Relaxed crystal structures

Sr2InReO6 (P21/c), relaxed in r2SCAN:
{"group": "P2_1/c", "cell": {"a": 5.714, "b": 5.737, "c": 9.912, "beta": 125.65}, "sites": [["Sr", "4e", 0.2558, 0.0312, 0.7489], ["In", "2a", 0, 0, 0], ["Re", "2d", 0.5, 0, 0.5], ["O", "4e", 0.1964, 0.0126, 0.2628], ["O", "4e", 0.259, 0.7074, 0.0382], ["O", "4e", 0.335, 0.2273, 0.0331]]}
